Relaxed surfaces of RhIrTe2Y2 (I-42d)

Miller indices refer to the conventional cell with roughly a = 6.5 Å, c = 13.0 Å. A slab's termination, or an adsorbate's site, needn't be the most stable one. Unless it was free, the lattice is the bulk crystal's, which may come from another functional.

A (110) slab (6 Ir, 6 Rh, 12 Te and 12 Y atoms), relaxed in r2SCAN+rVV10:
36
Lattice="7.9473 0 0 -2.6497 7.4926 0 0 0 26.8105" pbc="T T F"
Te 2.644 6.583 7.537
Te -0.027 2.804 7.55
Y 2.66 0.94 7.707
Y 5.291 4.681 7.684
Rh 2.692 3.696 7.899
Ir -2.579 7.468 7.931
Y 1.345 4.686 9.897
Rh 3.911 0.042 9.994
Y 6.615 0.921 9.951
Te 4.004 2.795 9.976
Ir 6.557 3.796 9.986
Te -1.284 6.52 9.967
Te 0.006 2.821 12.237
Ir 2.643 3.75 12.246
Rh 7.941 0.002 12.253
Y 2.626 0.931 12.251
Y 5.294 4.705 12.282
Te 2.636 6.546 12.266
Y 6.619 0.959 14.528
Te 3.961 2.8 14.544
Ir 3.968 0.004 14.564
Rh 6.616 3.749 14.557
Y 1.302 4.677 14.56
Te -1.319 6.567 14.574
Ir 7.882 0.049 16.825
Te 0.041 2.774 16.843
Rh 2.586 3.788 16.816
Te 2.679 6.541 16.835
Y 2.67 0.94 16.913
Y 5.291 4.667 16.86
Ir -1.254 3.722 18.879
Rh 1.367 7.443 18.911
Y 6.616 0.934 19.126
Y 1.335 4.686 19.104
Te 3.968 2.837 19.274
Te -1.352 6.55 19.26

A (102) slab (10 Ir, 10 Rh, 20 Te and 20 Y atoms), relaxed in r2SCAN+rVV10:
60
Lattice="6.4886 0 0 0 18.3532 0 0 0 24.5169" pbc="T T F"
Te 1.621 0.002 7.539
Te 1.602 13.796 7.536
Te 1.603 4.555 7.56
Te 1.588 9.174 7.553
Y 4.867 4.573 7.675
Y 4.848 9.179 7.688
Y 4.868 13.779 7.71
Y 4.892 18.349 7.695
Ir 3.307 2.274 7.937
Rh 3.308 6.87 7.896
Rh 3.313 11.487 7.895
Ir 3.312 16.071 7.936
Y 1.65 6.876 9.911
Te 4.918 6.874 9.947
Y 1.632 11.493 9.892
Y 1.613 16.066 9.945
Rh 6.417 0 9.999
Y 1.633 2.273 9.965
Te 4.918 2.293 9.972
Ir 6.404 4.581 9.976
Ir 6.401 9.176 9.959
Te 4.903 11.471 9.967
Rh 6.415 13.772 9.981
Te 4.901 16.066 9.993
Rh 3.233 6.884 12.238
Te 1.611 9.191 12.226
Ir 3.24 11.473 12.239
Y 4.834 0.021 12.261
Rh 3.233 2.293 12.279
Te 1.593 4.588 12.258
Y 4.805 4.588 12.258
Y 4.834 9.156 12.255
Te 1.631 13.765 12.258
Y 4.866 13.765 12.258
Ir 3.24 16.057 12.278
Te 1.611 18.339 12.291
Ir 6.404 4.596 14.54
Te 4.918 6.884 14.545
Rh 6.417 9.177 14.517
Te 4.901 11.464 14.523
Rh 6.415 13.758 14.536
Te 4.903 16.059 14.55
Ir 6.401 0.001 14.558
Y 1.65 2.301 14.606
Te 4.918 2.303 14.57
Y 1.633 6.904 14.552
Y 1.613 11.465 14.572
Y 1.632 16.037 14.625
Rh 3.308 2.307 16.621
Ir 3.307 6.903 16.58
Ir 3.312 11.459 16.581
Rh 3.313 16.043 16.622
Y 4.867 4.604 16.842
Y 4.892 9.181 16.822
Y 4.868 13.751 16.807
Y 4.848 18.351 16.829
Te 1.588 0.003 16.964
Te 1.603 4.622 16.956
Te 1.621 9.175 16.978
Te 1.602 13.734 16.981

A (001) slab (4 Ir, 4 Rh, 8 Te and 8 Y atoms), relaxed in r2SCAN+rVV10 with the first 10 atoms held:
24
Lattice="6.4886 0 0 0 6.4886 0 0 0 28.2782" pbc="T T F"
Te 4.866 1.601 12.517
Y 1.622 1.651 12.517
Y 4.866 4.838 12.517
Te 1.622 4.887 12.517
Ir 0 0 14.139
Rh 3.244 3.244 14.139
Te 1.601 1.622 15.761
Y 4.838 1.622 15.761
Y 1.651 4.866 15.761
Te 4.887 4.866 15.761
Rh 0 0 8.124
Te 1.678 1.663 9.244
Te 4.81 4.826 9.244
Y 4.865 1.635 9.294
Y 1.624 4.853 9.294
Ir 3.244 0 10.939
Rh 0 3.244 10.928
Rh 3.244 0 17.346
Ir 0 3.244 17.338
Y 1.598 1.584 18.986
Te 4.924 1.583 19.035
Te 1.564 4.906 19.035
Y 4.89 4.905 18.986
Ir 3.244 3.244 20.104

A (103) slab (12 Ir, 12 Rh, 24 Te and 24 Y atoms), relaxed in r2SCAN+rVV10:
72
Lattice="6.4886 0 0 0 23.3955 0 0 0 26.0983" pbc="T T F"
Te 1.524 7.764 7.638
Y 4.782 7.684 7.858
Te 4.786 0.626 8.309
Ir 3.338 9.893 8.449
Ir 6.487 22.027 8.396
Y 1.622 0.564 8.507
Te 1.632 12.167 8.498
Y 4.913 12.169 8.637
Rh 0.055 2.798 9.186
Rh 3.323 14.321 9.285
Te 1.607 16.607 9.345
Y 1.644 5.04 9.388
Te 4.871 4.995 9.414
Y 4.876 16.608 9.477
Rh 6.426 7.259 9.993
Rh 3.295 18.776 10.091
Te 1.702 21.072 10.134
Y 4.888 21.158 10.272
Y 1.623 9.483 10.433
Te 4.909 9.496 10.484
Ir 3.193 0.044 10.744
Ir 6.392 11.69 10.938
Y 4.898 2.249 11.157
Te 1.674 2.294 11.19
Y 1.656 13.95 11.281
Te 4.917 13.952 11.321
Ir 3.172 4.52 11.662
Ir 6.405 16.165 11.726
Y 1.629 18.427 12.067
Te 4.903 18.436 12.124
Te 1.618 6.764 12.188
Y 4.835 6.76 12.18
Rh 6.462 20.67 12.535
Rh 3.246 8.997 12.67
Y 1.563 22.907 12.898
Te 4.842 22.93 12.953
Te 1.598 11.266 13.145
Y 4.807 11.289 13.2
Rh 0.001 1.803 13.428
Rh 3.218 13.526 13.563
Y 1.591 4.04 13.918
Te 4.862 4.036 13.91
Te 1.659 15.759 13.974
Y 4.873 15.769 14.031
Ir 6.416 6.28 14.436
Ir 3.161 18.03 14.372
Te 1.673 20.244 14.778
Y 4.9 20.245 14.817
Te 4.918 8.506 14.908
Y 1.654 8.551 14.942
Ir 3.148 22.505 15.161
Ir 6.437 10.756 15.354
Te 1.665 1.304 15.614
Y 4.867 1.317 15.665
Y 1.644 13.038 15.826
Te 4.946 13.123 15.964
Rh 0.051 15.42 16.008
Rh 3.182 3.541 16.105
Y 1.631 17.588 16.622
Te 1.627 5.805 16.684
Y 4.888 5.76 16.71
Te 4.851 17.588 16.753
Rh 0.078 19.875 16.814
Rh 3.299 8.002 16.913
Y 1.669 22.027 17.461
Ir 0.094 0.907 17.65
Y 4.866 10.236 17.591
Te 4.876 22.028 17.6
Ir 3.243 12.169 17.703
Te 1.542 10.174 17.79
Y 1.538 3.116 18.241
Te 4.769 3.036 18.46

A (100) slab (8 Ir, 8 Rh, 16 Te and 16 Y atoms), relaxed in r2SCAN+rVV10:
48
Lattice="6.4886 0 0 0 12.9782 0 0 0 28.2771" pbc="T T F"
Rh 0.007 12.973 8.109
Ir 6.485 6.493 8.188
Te 4.823 4.805 9.234
Te 1.688 8.18 9.208
Te 4.813 11.318 9.243
Y 4.847 1.631 9.259
Te 1.656 1.655 9.266
Y 1.657 4.837 9.302
Y 4.849 8.14 9.328
Y 1.624 11.349 9.284
Ir 3.236 0.008 10.932
Ir 6.473 3.233 10.926
Rh 3.25 6.482 10.935
Rh 0.013 9.745 10.937
Y 1.61 1.617 12.537
Te 4.855 1.625 12.503
Te 1.604 4.863 12.522
Y 4.844 4.872 12.507
Y 1.621 8.105 12.476
Te 4.868 8.116 12.543
Te 1.648 11.351 12.522
Y 4.9 11.363 12.506
Rh 3.241 3.248 14.13
Ir 0.003 6.491 14.148
Ir 3.247 9.732 14.129
Rh 6.485 12.975 14.147
Y 4.854 1.628 15.74
Te 1.624 8.106 15.734
Te 1.611 1.619 15.774
Y 1.656 4.86 15.771
Te 4.892 4.872 15.755
Y 4.865 8.118 15.801
Y 1.599 11.35 15.77
Te 4.848 11.36 15.755
Ir 6.48 3.236 17.345
Rh 3.258 6.478 17.34
Rh 0.006 9.74 17.343
Ir 3.229 0.012 17.351
Y 1.605 8.083 18.95
Y 1.602 1.614 19.018
Te 4.9 1.59 19.011
Te 1.569 4.905 19.034
Y 4.869 4.874 18.993
Te 1.579 11.418 19.043
Y 4.901 11.386 18.975
Te 4.933 8.042 19.069
Ir 3.241 9.729 20.089
Rh 3.251 3.25 20.169
